Relaxed surfaces of Sr2F2CN2 (P-3m1)

Miller indices refer to the conventional cell with roughly a = 4.0 Å, c = 8.3 Å. A slab's termination, or an adsorbate's site, needn't be the most stable one. Unless it was free, the lattice is the bulk crystal's, which may come from another functional.

A (10-11) slab (4 C, 8 F, 8 N and 8 Sr atoms), relaxed in r2SCAN+rVV10:
28
Lattice="4.0105 0 0 2.0052 9.0322 0 0 0 26.7021" pbc="T T F"
F 2.005 6.906 7.732
Sr 4.01 5.632 8.429
N 2.005 1.586 8.524
C 2.005 2.802 8.65
N 2.005 4.031 8.811
Sr 4.01 0.042 8.895
F 4.01 7.767 9.562
F 4.01 5.335 10.856
N 4.01 0.064 11.521
Sr 2.005 4.027 11.512
C 4.01 1.266 11.779
N 4.01 2.467 12.038
Sr 4.01 7.521 12.025
F 2.005 6.221 12.672
F 2.005 3.83 14.03
Sr 4.01 2.53 14.677
N 4.01 7.584 14.664
C 4.01 8.785 14.923
N 2.005 0.954 15.181
Sr 2.005 6.024 15.19
F 4.01 4.716 15.846
F 4.01 2.284 17.14
Sr 2.005 0.977 17.807
N 2.005 6.02 17.892
C 2.005 7.249 18.052
N 2.005 8.465 18.178
Sr 4.01 4.419 18.273
F 2.005 3.145 18.971

A (0001) slab (2 C, 4 F, 4 N and 4 Sr atoms), relaxed in r2SCAN+rVV10:
14
Lattice="4.0105 0 0 -2.0052 3.4732 0 0 0 30.4759" pbc="T T F"
F 2.005 1.158 7.7
Sr 0 2.315 8.578
N 0 0 9.838
C 0 0 11.068
N 0 0 12.299
Sr 2.005 1.158 13.541
F 0 2.315 14.439
F 2.005 1.158 16.037
Sr 0 2.315 16.935
N 0 0 18.177
C 0 0 19.408
N 0 0 20.638
Sr 2.005 1.158 21.898
F 0 2.315 22.776

A (20-21) slab (7 C, 14 F, 14 N and 14 Sr atoms), relaxed in r2SCAN+rVV10:
49
Lattice="4.0105 0 0 2.0052 17.0332 0 0 0 26.8595" pbc="T T F"
F 2.023 7.342 7.007
Sr 4.029 6.241 7.558
N 2.024 2.283 8.445
C 2.024 3.504 8.394
N 2.023 4.742 8.357
F 2.024 15.613 8.479
Sr 4.029 0.918 9.191
Sr 4.029 14.501 9.391
F 4.027 6.784 9.904
C 2.022 11.763 10.139
N 2.024 12.999 10.056
F 4.029 16.809 10.13
N 2.02 10.547 10.255
Sr 4.026 9.093 10.834
Sr 2.022 5.49 10.882
N 4.028 4.01 11.632
C 4.029 2.78 11.694
F 2.021 7.829 11.659
N 4.03 1.552 11.77
F 4.031 14.676 11.841
Sr 2.025 0.047 12.573
Sr 2.025 13.494 12.69
F 2.023 5.65 13.407
N 4.027 9.545 13.389
C 4.029 10.774 13.418
N 4.031 12.002 13.447
F 2.025 15.898 13.43
Sr 2.022 8.053 14.146
Sr 4.029 4.467 14.264
F 4.028 6.871 14.996
C 2.024 1.734 15.143
N 2.023 2.961 15.066
N 2.026 0.504 15.204
F 2.027 13.718 15.177
Sr 4.032 12.454 16.002
Sr 2.026 16.057 15.954
N 2.028 11 16.581
F 4.029 4.739 16.706
C 2.026 9.784 16.697
N 2.024 8.549 16.78
F 4.031 14.763 16.933
Sr 4.029 7.046 17.445
Sr 2.024 3.596 17.646
C 4.029 1.01 18.442
N 4.029 2.23 18.392
F 2.024 5.935 18.358
N 2.025 16.805 18.479
Sr 4.03 15.306 19.278
F 2.025 14.205 19.83

A (10-13) slab (5 C, 10 F, 10 N and 10 Sr atoms), relaxed in r2SCAN+rVV10:
35
Lattice="4.0105 0 0 2.0052 13.3448 0 0 0 26.4928" pbc="T T F"
F 2.005 11.941 7.777
Sr 2.005 0.041 7.939
N 4.01 1.588 8.14
C 4.01 2.473 8.987
N 4.01 3.358 9.85
F 4.01 9.406 9.848
Sr 2.005 10.754 9.94
F 4.01 6.368 10.068
Sr 2.005 5.028 10.163
N 4.01 12.429 10.252
C 4.01 13.227 11.191
Sr 4.01 8.045 11.897
F 2.005 6.591 12.04
N 2.005 0.675 12.125
Sr 4.01 2.329 12.294
F 2.005 3.806 12.26
N 2.005 9.718 12.318
C 2.005 10.526 13.246
F 4.01 3.9 14.232
Sr 2.005 5.378 14.199
N 2.005 11.334 14.175
N 4.01 7.031 14.367
F 4.01 1.116 14.453
Sr 4.01 13.007 14.595
C 4.01 7.825 15.301
N 4.01 8.622 16.241
Sr 4.01 2.679 16.329
F 2.005 1.339 16.425
N 2.005 4.349 16.643
Sr 2.005 10.297 16.553
F 4.01 11.645 16.645
C 2.005 5.234 17.506
N 2.005 6.119 18.353
Sr 4.01 7.665 18.554
F 2.005 9.111 18.716

A (10-11) slab (6 C, 12 F, 12 N and 12 Sr atoms), relaxed in r2SCAN+rVV10 with the first 14 atoms held:
42
Lattice="4.0105 0 0 2.0052 9.0322 0 0 0 33.1144" pbc="T T F"
F 2.005 3.842 14.112
N 4.01 7.738 14.481
Sr 4.01 2.568 14.836
C 4.01 8.874 14.954
Sr 2.005 6.147 15.072
N 2.005 0.977 15.427
F 4.01 4.873 15.796
F 4.01 2.507 17.318
N 2.005 6.402 17.687
Sr 2.005 1.233 18.042
C 2.005 7.538 18.16
Sr 4.01 4.812 18.279
N 2.005 8.674 18.633
F 2.005 3.538 19.002
F 2.005 6.672 7.695
N 2.005 1.42 8.37
Sr 4.01 5.422 8.442
C 2.005 2.615 8.624
Sr 2.005 8.91 8.754
N 2.005 3.825 8.897
F 4.01 7.615 9.458
F 4.01 5.213 10.875
N 4.01 0.038 11.353
Sr 2.005 3.918 11.584
C 4.01 1.193 11.775
Sr 4.01 7.49 11.905
N 4.01 2.348 12.198
F 2.005 6.194 12.593
F 2.005 1.186 20.522
N 4.01 5.031 20.916
Sr 2.005 8.922 21.21
C 4.01 6.187 21.339
Sr 2.005 3.462 21.53
N 4.01 7.342 21.761
F 4.01 2.167 22.24
F 2.005 8.797 23.656
N 2.005 3.555 24.217
Sr 4.01 7.502 24.361
C 2.005 4.765 24.49
Sr 4.01 1.958 24.672
N 2.005 5.96 24.745
F 2.005 0.708 25.42
